Relaxed structures: Fm-3m Pt(110) on C2/c BiVO4(11-1)

9 cells of Pt(110) on 3 of BiVO4(11-1), with [1-11] along [112]; the film is strained by +3.0% and −4.4% in the plane and +1.6% along its normal. The learned potential PET-MAD placed the film on the substrate, for up to three pairs of terminations. DFT then relaxed up to 6 Å on each side of the interface, with the rest of the substrate held and the rest of the film rigid, and the same atoms of each slab alone.

The interface (Bi24O96Pt81V24), relaxed in r2SCAN+rVV10:
225
Lattice="-2.5597 6.3216 0 -12.7934 -6.3216 0 0 0 44.8" pbc="T T F"
O -11.943 -1.869 7.083
O -6.826 -1.869 7.083
O -4.268 4.453 7.083
Bi -10.269 0.012 7.304
Bi -5.151 0.012 7.304
Bi -0.034 0.012 7.304
O -13.422 -4.153 7.486
O -10.864 2.168 7.486
O -5.747 2.168 7.486
O -10.961 -5.207 7.941
O -8.403 1.114 7.941
O -3.285 1.114 7.941
V -12.902 -2.681 8.152
V -7.784 -2.681 8.152
V -5.226 3.641 8.152
O -14.329 -1.641 8.438
O -9.211 -1.641 8.438
O -4.093 -1.641 8.438
O -11.356 -0.081 9.154
O -6.238 -0.081 9.154
O -1.121 -0.081 9.154
V -12.767 0.969 9.44
V -7.649 0.969 9.44
V -2.532 0.969 9.44
O -12.089 -2.909 9.696
O -6.971 -2.909 9.696
O -4.413 3.413 9.696
O -9.539 -3.954 10.21
O -6.981 2.368 10.21
O -1.863 2.368 10.21
Bi -10.274 -1.753 10.543
Bi -5.156 -1.753 10.543
O -13.952 0.374 10.472
O -8.834 0.374 10.472
O -3.716 0.374 10.472
Bi -2.598 4.568 10.543
Bi -12.812 -4.308 11.775
Bi -10.254 2.014 11.775
Bi -5.136 2.014 11.775
O -11.545 -0.1 11.913
O -6.428 -0.1 11.913
O -1.31 -0.1 11.913
O -13.514 -2.045 12.126
O -8.396 -2.045 12.126
O -5.838 4.277 12.126
O -10.955 -2.995 12.546
O -8.397 3.327 12.546
O -3.279 3.327 12.546
V -12.791 -0.69 12.924
V -7.673 -0.69 12.924
V -2.555 -0.691 12.924
O -14.061 0.441 13.203
O -8.944 0.441 13.203
O -3.826 0.441 13.203
O -11.52 1.874 13.805
O -6.403 1.874 13.805
O -1.285 1.874 13.805
V -10.232 -3.316 14.084
V -7.674 3.005 14.084
V -2.556 3.005 14.084
O -12.067 -1.012 14.463
O -6.95 -1.012 14.463
O -4.392 5.309 14.463
O -9.509 -1.962 14.882
O -4.391 -1.962 14.882
O -1.833 4.359 14.882
O -11.503 -3.871 15.109
O -8.945 2.45 15.109
O -3.827 2.45 15.109
Bi -12.791 -5.975 15.259
Bi -10.232 0.347 15.259
Bi -5.115 0.347 15.259
Bi -12.791 -2.288 16.424
Bi -7.674 -2.288 16.424
Bi -5.116 4.034 16.424
O -8.962 -4.391 16.574
O -6.404 1.93 16.574
O -1.286 1.93 16.574
O -13.515 0.021 16.8
O -8.398 0.021 16.8
O -3.28 0.021 16.8
O -10.956 -0.929 17.22
O -5.839 -0.929 17.22
O -3.281 5.393 17.22
V -10.232 -4.946 17.599
V -7.674 1.375 17.599
V -2.557 1.375 17.599
O -11.503 -3.815 17.878
O -8.945 2.506 17.878
O -3.828 2.506 17.878
O -14.08 -2.382 18.48
O -8.962 -2.382 18.48
O -6.404 3.94 18.48
V -10.233 -1.251 18.759
V -5.116 -1.251 18.759
V -2.558 5.071 18.759
O -12.069 1.054 19.137
O -6.951 1.054 19.137
O -1.834 1.054 19.137
O -14.679 0.105 19.552
O -9.515 0.09 19.556
O -4.425 0.092 19.591
O -11.482 -1.837 19.8
O -6.384 -1.824 19.755
O -3.834 4.484 19.755
Bi -12.773 -3.861 19.882
Bi -10.216 2.437 19.931
Bi -5.068 2.462 19.921
Bi -12.774 -0.19 21.122
Bi -7.617 -0.154 21.09
Bi -2.567 -0.21 21.145
O -14.055 -2.325 21.244
O -8.94 -2.298 21.277
O -6.373 3.999 21.279
O -8.34 2.082 21.364
O -11.03 -4.201 21.465
O -3.264 2.042 21.45
O -11.005 1.064 21.884
V -10.299 -2.823 22.214
O -0.779 1.016 22.219
O -5.809 1.11 22.209
V -2.541 3.418 22.233
V -7.648 3.409 22.273
O -6.303 -1.699 22.496
O -3.818 4.535 22.451
O -11.563 -1.678 22.578
O -13.809 -0.16 23.232
O -8.848 -0.226 23.151
O -3.694 -0.313 23.28
V -10.176 0.874 23.399
V -12.714 -5.635 23.641
O -9.657 -3.181 23.73
V -5.05 0.732 23.696
O -9.479 2.334 23.837
O -6.932 3.142 23.795
O -1.876 3.19 23.785
Bi -7.798 -1.999 24.254
Bi -12.947 -1.877 24.547
Bi -5.173 4.365 24.491
O -12.297 -4.226 24.587
O -4.329 2.058 24.568
O -11.193 0.359 24.686
O -3.312 5.946 24.719
O -6.197 -0.008 24.766
Pt -3.042 2.181 26.308
Pt -2.278 5.231 26.384
Pt -11.963 -4.646 26.586
Pt -7.021 0.234 26.634
Pt -10.848 0.737 26.649
Pt -3.507 -0.536 26.656
Pt -6.635 3.009 26.683
Pt -7.668 -2.683 26.786
Pt -11.356 -1.988 26.769
Pt -13.733 -2.945 27.728
Pt -4.412 4.073 27.838
Pt -13.025 -0.21 27.925
Pt -1.384 0.599 27.865
Pt -8.7 1.864 27.942
Pt -9.796 -3.743 27.962
Pt -5.573 -1.585 28.009
Pt -9.203 -0.916 27.963
Pt -4.961 1.292 27.966
Pt -12.033 -4.709 29.25
Pt -7.083 0.185 29.34
Pt -10.838 0.806 29.313
Pt -2.903 2.341 29.293
Pt -2.355 5.139 29.278
Pt -11.433 -1.974 29.44
Pt -3.421 -0.508 29.405
Pt -6.556 3.007 29.421
Pt -7.696 -2.675 29.471
Pt -13.582 -2.99 30.714
Pt -1.3 0.559 30.747
Pt -9.855 -3.745 30.762
Pt -5.566 -1.571 30.796
Pt -9.255 -0.877 30.771
Pt -13.003 -0.183 30.752
Pt -4.983 1.245 30.787
Pt -8.696 1.888 30.762
Pt -4.402 4.064 30.751
Pt -11.969 -4.745 32.181
Pt -7.704 -2.637 32.181
Pt -11.4 -1.935 32.181
Pt -3.44 -0.53 32.181
Pt -7.136 0.172 32.181
Pt -10.832 0.874 32.181
Pt -2.871 2.279 32.181
Pt -6.568 2.982 32.181
Pt -2.303 5.089 32.181
Pt -9.836 -3.691 33.565
Pt -13.532 -2.988 33.565
Pt -5.572 -1.584 33.565
Pt -9.268 -0.881 33.565
Pt -12.964 -0.179 33.565
Pt -1.307 0.524 33.565
Pt -5.003 1.226 33.565
Pt -8.7 1.928 33.565
Pt -4.435 4.035 33.565
Pt -11.967 -4.744 34.985
Pt -7.703 -2.637 34.985
Pt -11.399 -1.934 34.985
Pt -3.438 -0.529 34.985
Pt -7.135 0.173 34.985
Pt -10.831 0.875 34.985
Pt -2.87 2.28 34.985
Pt -6.566 2.982 34.985
Pt -2.302 5.09 34.985
Pt -9.831 -3.69 36.468
Pt -13.528 -2.988 36.468
Pt -5.567 -1.583 36.468
Pt -9.263 -0.881 36.468
Pt -12.959 -0.178 36.468
Pt -1.302 0.524 36.468
Pt -4.999 1.226 36.468
Pt -8.695 1.929 36.468
Pt -4.43 4.036 36.468
Pt -11.962 -4.744 37.709
Pt -7.697 -2.637 37.709
Pt -11.394 -1.934 37.709
Pt -3.433 -0.529 37.709
Pt -7.129 0.173 37.709
Pt -10.825 0.875 37.709
Pt -2.865 2.28 37.709
Pt -6.561 2.983 37.709
Pt -2.296 5.09 37.709

The strained slab of Fm-3m Pt(110) alone (Pt81), relaxed in r2SCAN+rVV10:
81
Lattice="-2.5597 6.3216 0 -12.7934 -6.3216 0 0 0 25.6" pbc="T T F"
Pt -11.944 -4.753 7.31
Pt -7.68 -2.645 7.31
Pt -11.376 -1.943 7.31
Pt -3.415 -0.538 7.31
Pt -7.111 0.164 7.31
Pt -10.808 0.867 7.31
Pt -2.847 2.272 7.31
Pt -6.543 2.974 7.31
Pt -2.279 5.081 7.31
Pt -9.812 -3.699 8.544
Pt -13.508 -2.997 8.544
Pt -5.548 -1.592 8.544
Pt -9.244 -0.89 8.544
Pt -12.94 -0.187 8.544
Pt -1.283 0.515 8.544
Pt -4.979 1.218 8.544
Pt -8.676 1.92 8.544
Pt -4.411 4.027 8.544
Pt -11.945 -4.753 10.027
Pt -7.68 -2.646 10.027
Pt -11.376 -1.944 10.027
Pt -3.416 -0.539 10.027
Pt -7.112 0.163 10.027
Pt -10.808 0.866 10.027
Pt -2.848 2.271 10.027
Pt -6.544 2.973 10.027
Pt -2.279 5.08 10.027
Pt -9.813 -3.7 11.397
Pt -13.509 -2.998 11.397
Pt -5.548 -1.593 11.397
Pt -9.245 -0.89 11.397
Pt -12.941 -0.188 11.397
Pt -1.284 0.514 11.397
Pt -4.98 1.217 11.397
Pt -8.676 1.919 11.397
Pt -4.412 4.026 11.397
Pt -11.945 -4.753 12.807
Pt -7.681 -2.646 12.807
Pt -11.377 -1.944 12.807
Pt -3.416 -0.539 12.807
Pt -7.113 0.163 12.807
Pt -10.809 0.866 12.807
Pt -2.848 2.27 12.807
Pt -6.544 2.973 12.807
Pt -2.28 5.08 12.807
Pt -9.813 -3.7 14.191
Pt -13.509 -2.997 14.191
Pt -5.548 -1.593 14.191
Pt -9.244 -0.89 14.191
Pt -12.941 -0.188 14.191
Pt -1.284 0.515 14.191
Pt -4.98 1.217 14.191
Pt -8.676 1.919 14.191
Pt -4.412 4.027 14.191
Pt -11.944 -4.753 15.611
Pt -7.679 -2.646 15.611
Pt -11.376 -1.943 15.611
Pt -3.415 -0.538 15.611
Pt -7.111 0.164 15.611
Pt -10.807 0.866 15.611
Pt -2.847 2.271 15.611
Pt -6.543 2.974 15.611
Pt -2.278 5.081 15.611
Pt -9.808 -3.699 17.094
Pt -13.504 -2.997 17.094
Pt -5.543 -1.592 17.094
Pt -9.24 -0.89 17.094
Pt -12.936 -0.187 17.094
Pt -1.279 0.515 17.094
Pt -4.975 1.218 17.094
Pt -8.671 1.92 17.094
Pt -4.407 4.027 17.094
Pt -11.938 -4.753 18.335
Pt -7.674 -2.646 18.335
Pt -11.37 -1.943 18.335
Pt -3.41 -0.538 18.335
Pt -7.106 0.164 18.335
Pt -10.802 0.867 18.335
Pt -2.841 2.271 18.335
Pt -6.537 2.974 18.335
Pt -2.273 5.081 18.335
